Relaxed structures: Pna21 CdP2(110) on Pnna BiTaO4(010)

1 cell of CdP2(110) on 2 of BiTaO4(010), with [001] along [001]; the film is strained by −0.2% and −4.0% in the plane and +2.1% along its normal. The learned potential PET-MAD placed the film on the substrate, for up to three pairs of terminations. DFT then relaxed up to 6 Å on each side of the interface, with the rest of the substrate held and the rest of the film rigid, and the same atoms of each slab alone.

The interface (16 Bi, 16 Cd, 64 O, 32 P and 16 Ta atoms), relaxed in r2SCAN+rVV10:
144
Lattice="4.963 0 0 0 11.2677 0 0 0 56" pbc="T T F"
Bi 3.577 4.12 7.232
Bi 3.577 9.754 7.232
O 4.352 2.3 7.816
O 4.352 7.934 7.816
O 0.301 4.998 7.957
O 0.301 10.632 7.957
O 2.577 3.676 9.04
O 2.577 9.309 9.04
O 2.445 0.697 9.064
O 2.445 6.33 9.064
Ta 3.711 1.939 9.616
Ta 3.711 7.573 9.616
Ta 1.134 4.866 9.7
Ta 1.134 10.5 9.7
O 0.056 3.455 10.331
O 0.056 9.089 10.331
O 4.94 0.692 10.379
O 4.94 6.326 10.379
O 2.872 2.343 11.384
O 2.872 7.977 11.384
O 2.021 5.131 11.484
O 2.021 10.764 11.484
Bi 1.36 1.408 12.58
Bi 3.603 4.225 12.58
Bi 1.36 7.042 12.58
Bi 3.603 9.859 12.58
O 2.92 0.492 13.724
O 2.043 3.309 13.724
O 2.92 6.126 13.724
O 2.043 8.943 13.724
O 0.035 2.023 14.874
O 4.928 4.84 14.874
O 0.035 7.657 14.874
O 4.928 10.474 14.874
Ta 3.722 0.765 15.519
Ta 1.241 3.581 15.519
Ta 3.722 6.398 15.519
Ta 1.241 9.215 15.519
O 2.446 2.023 16.164
O 2.517 4.84 16.164
O 2.446 7.657 16.164
O 2.517 10.474 16.164
O 4.525 0.492 17.315
O 0.438 3.309 17.315
O 4.525 6.126 17.315
O 0.438 8.943 17.315
Bi 1.121 1.408 18.458
Bi 3.842 4.225 18.458
Bi 1.121 7.042 18.458
Bi 3.842 9.859 18.458
O 4.525 2.325 19.602
O 0.438 5.142 19.602
O 4.525 7.959 19.602
O 0.438 10.776 19.602
O 2.446 0.793 20.752
O 2.517 3.61 20.752
O 2.446 6.427 20.752
O 2.517 9.244 20.752
Ta 3.722 2.052 21.397
Ta 1.241 4.869 21.397
Ta 3.722 7.686 21.397
Ta 1.241 10.503 21.397
O 0.035 0.793 22.042
O 4.928 3.61 22.042
O 0.035 6.427 22.042
O 4.928 9.244 22.042
O 2.92 2.325 23.193
O 2.043 5.142 23.193
O 2.92 7.959 23.193
O 2.043 10.776 23.193
Bi 1.36 1.408 24.336
Bi 3.603 4.225 24.336
Bi 1.36 7.042 24.336
Bi 3.603 9.859 24.336
O 2.93 0.505 25.436
O 2.891 6.069 25.514
O 2.069 8.906 25.496
O 2.098 3.297 25.555
O 0.081 1.982 26.647
O 0.061 7.587 26.591
O 4.805 10.368 26.567
O 4.904 4.76 26.695
Ta 3.785 6.365 27.245
Ta 3.78 0.689 27.275
Ta 1.257 3.537 27.332
Ta 1.221 9.248 27.286
O 2.49 7.636 27.849
O 2.329 10.626 27.842
O 2.498 2.016 27.963
O 2.483 4.845 28.056
O 4.485 0.435 29.011
O 0.58 8.844 29.038
O 4.571 6.137 29.091
O 0.531 3.129 29.155
Bi 1.322 1.193 29.807
Bi 1.363 7.085 29.811
Cd 3.75 4.264 29.923
P 2.82 2.86 31.775
P 0.107 8.318 31.958
P 4.399 1.368 32.056
Cd 3.486 10.301 32.145
P 3.999 6.567 32.636
P 1.641 9.03 33.369
P 1.893 3.233 33.704
P 0.384 1.638 33.979
Cd 0.841 5.516 34.119
P 2.658 7.321 34.2
Cd 1.013 10.68 35.176
Cd 3.547 2.58 35.599
Cd 3.498 7.665 36.607
P 0.298 5.789 36.666
P 2.773 0.346 36.763
P 4.27 10.03 36.969
P 4.247 4.097 37.52
P 1.765 6.513 38.115
P 1.786 0.572 38.663
P 0.29 10.255 38.875
Cd 1.013 2.935 39.019
P 2.775 4.816 38.967
Cd 1.024 8.036 39.997
Cd 3.51 11.259 40.486
P 0.298 3.211 41.511
Cd 3.498 5.088 41.452
P 2.773 9.036 41.608
P 4.27 7.452 41.814
P 4.247 1.519 42.365
P 1.765 3.935 42.961
P 1.786 9.262 43.508
P 0.29 7.678 43.72
P 2.775 2.238 43.812
Cd 1.013 0.358 43.864
Cd 0.973 5.443 44.853
Cd 3.486 8.605 45.336
Cd 3.604 2.539 46.227
P 0.341 0.611 46.327
P 2.655 6.441 46.513
P 4.234 4.938 46.718
P 4.265 10.191 47.159
P 1.944 1.186 47.716
Cd 1.23 9.005 48.283
P 1.868 6.626 48.516
P 0.047 5.372 48.732
Cd 1.055 3.16 48.795
P 2.948 10.885 48.797

The strained slab of Pna21 CdP2(110) alone (16 Cd and 32 P atoms), relaxed in r2SCAN+rVV10:
48
Lattice="4.963 0 0 0 11.2677 0 0 0 30.24" pbc="T T F"
P 0.486 8.338 6.545
P 2.554 2.582 6.616
Cd 3.575 4.777 6.589
P 4.372 1.335 6.822
Cd 3.745 10.217 7.072
P 4.443 6.774 7.629
P 1.8 9.043 8.187
P 1.786 3.026 8.629
P 0.201 1.514 8.837
P 2.844 7.352 9.023
Cd 1.132 5.431 9.108
Cd 1.023 10.625 10.03
Cd 3.486 2.512 10.499
P 0.319 5.719 11.547
Cd 3.518 7.595 11.488
P 2.794 0.276 11.644
P 4.29 9.96 11.85
P 4.268 4.027 12.401
P 1.785 6.443 12.997
P 1.807 0.502 13.544
P 2.795 4.746 13.848
P 0.31 10.185 13.757
Cd 1.034 2.865 13.9
Cd 1.044 7.966 14.878
Cd 3.53 11.189 15.367
Cd 3.518 5.018 16.334
P 0.319 3.141 16.392
P 2.794 8.966 16.49
P 4.29 7.382 16.695
P 4.268 1.449 17.247
P 1.785 3.865 17.842
P 1.807 9.192 18.389
P 0.31 7.608 18.602
Cd 1.034 0.287 18.745
P 2.795 2.168 18.694
Cd 0.993 5.373 19.734
Cd 3.506 8.535 20.217
Cd 3.624 2.469 21.108
P 0.361 0.54 21.208
P 2.676 6.371 21.395
P 4.254 4.868 21.6
P 4.285 10.121 22.041
P 1.964 1.116 22.598
Cd 1.251 8.935 23.164
P 1.888 6.556 23.398
P 0.067 5.302 23.613
Cd 1.075 3.09 23.677
P 2.969 10.815 23.678
